Relaxed structures from a DFT study of these cases:
- bulk polar (Pca21) HfO2; stress-free
- bulk bcc V; stress-free
- a shorted capacitor of polar (Pca21) HfO2 (001) between V(110) electrodes; 8 cation planes thick, bcc V strained to fit the film, abrupt single-domain model

They can include metastable forms, forms that only their symmetry keeps from distorting, and reference structures, such as a clean host or a free molecule. Many lattices were held, and may come from another functional. Learned potentials proposed many of the starting structures, and made any amorphous part.

A periodic stack of film and electrode (48 Hf, 96 O and 60 V atoms), relaxed in r2SCAN+rVV10 with its third lattice vector free:
204
Lattice="5.2214 0 0 0 15.0354 0 -1.7888 3.1924 30.8727" pbc="T T T"
Hf 2.421 2.554 0.009
Hf 5.029 14.963 0.02
O 3.398 5.929 0.616
O 0.793 6.592 0.605
O 3.391 10.956 0.648
O 3.333 0.916 0.733
O 0.71 1.583 0.719
O 0.772 11.624 0.698
O 4.028 8.545 1.141
O 1.427 8.991 1.138
O 4.007 3.543 1.162
O 1.387 4.002 1.153
O 3.993 13.544 1.204
O 1.385 14.021 1.199
Hf 2.81 4.937 2.418
Hf 0.21 7.593 2.404
Hf 2.814 9.948 2.424
Hf 0.168 2.6 2.466
Hf 0.194 12.619 2.471
Hf 2.788 14.948 2.492
O 4.558 5.916 3.139
O 1.949 6.622 3.136
O 4.534 0.909 3.202
O 1.922 1.612 3.182
O 4.551 10.926 3.163
O 1.946 11.629 3.178
O 3.842 3.575 3.7
O 1.243 3.967 3.696
O 3.86 8.575 3.68
O 1.245 8.967 3.677
O 3.856 13.584 3.735
O 1.24 13.981 3.735
Hf 2.468 7.612 4.945
Hf 2.457 2.599 4.973
Hf -0.149 4.932 4.959
Hf -0.142 9.932 4.956
Hf 2.459 12.614 4.99
Hf -0.156 14.95 4.996
O 3.316 0.898 5.694
O 0.71 1.616 5.685
O 3.324 5.912 5.661
O 0.716 6.628 5.656
O 3.33 10.917 5.675
O 0.712 11.632 5.688
O 4.02 3.561 6.226
O 1.404 3.966 6.227
O 4.022 8.57 6.215
O 1.414 8.974 6.214
O 4.014 13.58 6.257
O 1.405 13.985 6.257
Hf 0.19 2.593 7.494
Hf 2.804 4.924 7.478
Hf 0.194 7.606 7.472
Hf 2.803 9.941 7.482
Hf 0.197 12.621 7.507
Hf 2.805 14.948 7.511
O 4.556 0.89 8.205
O 1.945 1.619 8.191
O 4.555 5.906 8.179
O 1.945 6.626 8.175
O 4.555 10.917 8.189
O 1.945 11.638 8.209
O 3.857 8.57 8.739
O 1.245 8.973 8.738
O 3.854 3.558 8.75
O 1.248 3.965 8.751
O 3.861 13.578 8.781
O 1.249 13.988 8.785
Hf 2.455 2.592 10.011
Hf -0.156 4.918 9.998
Hf 2.46 7.604 9.99
Hf -0.147 9.939 9.997
Hf 2.455 12.632 10.037
Hf -0.158 14.944 10.038
O 0.692 1.634 10.682
O 3.317 5.905 10.704
O 0.701 6.627 10.682
O 3.32 10.915 10.702
O 0.705 11.637 10.732
O 3.305 15.921 10.722
O 4.005 3.557 11.27
O 1.394 3.969 11.278
O 4.016 8.571 11.256
O 1.402 8.967 11.256
O 4.007 13.574 11.307
O 1.4 13.995 11.32
Hf 0.187 2.59 12.513
Hf 2.806 4.919 12.521
Hf 0.181 7.58 12.499
Hf 2.795 9.932 12.498
Hf 0.198 12.62 12.556
Hf 2.82 14.966 12.575
O 1.95 1.663 13.187
O -0.672 5.891 13.22
O 1.937 6.621 13.189
O 1.961 11.638 13.226
O -0.605 15.888 13.183
O -0.683 10.905 13.251
O 3.86 3.546 13.808
O 1.231 3.976 13.823
O 3.83 8.549 13.774
O 1.233 8.955 13.778
O 3.9 13.54 13.833
O 1.285 14.003 13.856
Hf 2.404 7.575 15.037
Hf -0.193 9.84 15.02
Hf 2.401 2.675 15.052
Hf -0.199 4.909 15.081
Hf 2.422 12.627 15.067
Hf -0.189 14.941 15.093
O 3.325 15.979 15.478
O 3.315 5.909 15.742
O 0.704 6.588 15.725
O 0.855 11.458 15.674
O 0.884 16.476 15.89
O 3.575 11.117 15.99
O 3.867 8.559 16.295
O 1.326 8.959 16.329
O 3.915 3.538 16.38
O 1.28 3.955 16.41
O 3.779 13.689 16.36
O 1.177 13.81 16.403
Hf -0.188 12.321 17.283
Hf 2.506 15.184 17.292
Hf 2.75 4.908 17.593
Hf 0.119 7.684 17.552
Hf 2.738 9.851 17.63
Hf 0.081 2.606 17.695
O -0.868 15.87 17.905
O 1.881 16.808 18.351
O 1.619 6.472 18.513
O 4.13 6.333 18.551
O 1.166 11.443 18.566
O 3.636 11.523 18.623
V -0.209 10.492 19.809
V -0.924 15.515 19.782
V 2.184 3.136 19.896
V 0.326 5.594 19.867
V 1.498 8.12 19.933
V -1.136 8.183 19.905
V 0.903 13.133 19.942
V 3.565 13.113 19.93
V 1.682 15.599 20.033
V 2.929 5.756 20.088
V 2.37 10.717 20.063
V -0.474 3.268 20.249
V 0.706 9.342 21.941
V 1.462 4.309 22.033
V -0.251 6.841 22.003
V 2.337 6.858 22.031
V 3.326 9.344 21.961
V -0.94 11.859 21.973
V 1.658 11.853 21.992
V -0.07 14.334 21.982
V 2.545 14.345 22.009
V 3.278 16.827 21.978
V -1.148 4.35 22.075
V 0.692 16.819 22.067
V -1.03 8.028 23.993
V 1.584 8.029 23.999
V -0.135 10.574 23.982
V 2.483 10.568 23.997
V 0.767 13.117 24.041
V 3.383 13.149 24.044
V -0.128 3.015 24.114
V 2.471 3.029 24.104
V 0.696 5.504 24.078
V 3.297 5.506 24.074
V -0.967 15.609 24.063
V 1.647 15.609 24.055
V -0.173 6.788 26.041
V 0.697 9.301 25.993
V 3.299 9.316 25.978
V -1.013 11.847 25.994
V 1.579 11.846 26.043
V 2.441 6.791 26.081
V -0.074 14.349 26.115
V 2.53 14.361 26.091
V 3.462 16.83 26.124
V -0.957 4.304 26.18
V 1.658 4.302 26.195
V 0.84 16.852 26.165
V -1.081 8.159 27.98
V -0.223 10.565 27.972
V 0.471 5.723 28.134
V 1.578 8.198 28.11
V 2.323 10.569 28.08
V 3.379 13.027 28.074
V 1.713 15.526 28.127
V 2.933 2.954 28.162
V 0.76 13.107 28.199
V -0.859 15.482 28.183
V 0.324 3.15 28.297
V 3.099 5.545 28.274
O -0.849 6.729 29.429
O 1.774 6.74 29.438
O -0.566 11.983 29.402
O 2.07 12.052 29.431
O -0.922 17.005 29.475
O 1.701 17.093 29.492
Hf 3.286 8.113 30.778
Hf 0.72 10.807 30.756
Hf 3.334 13.151 30.823
Hf 0.648 15.819 30.845
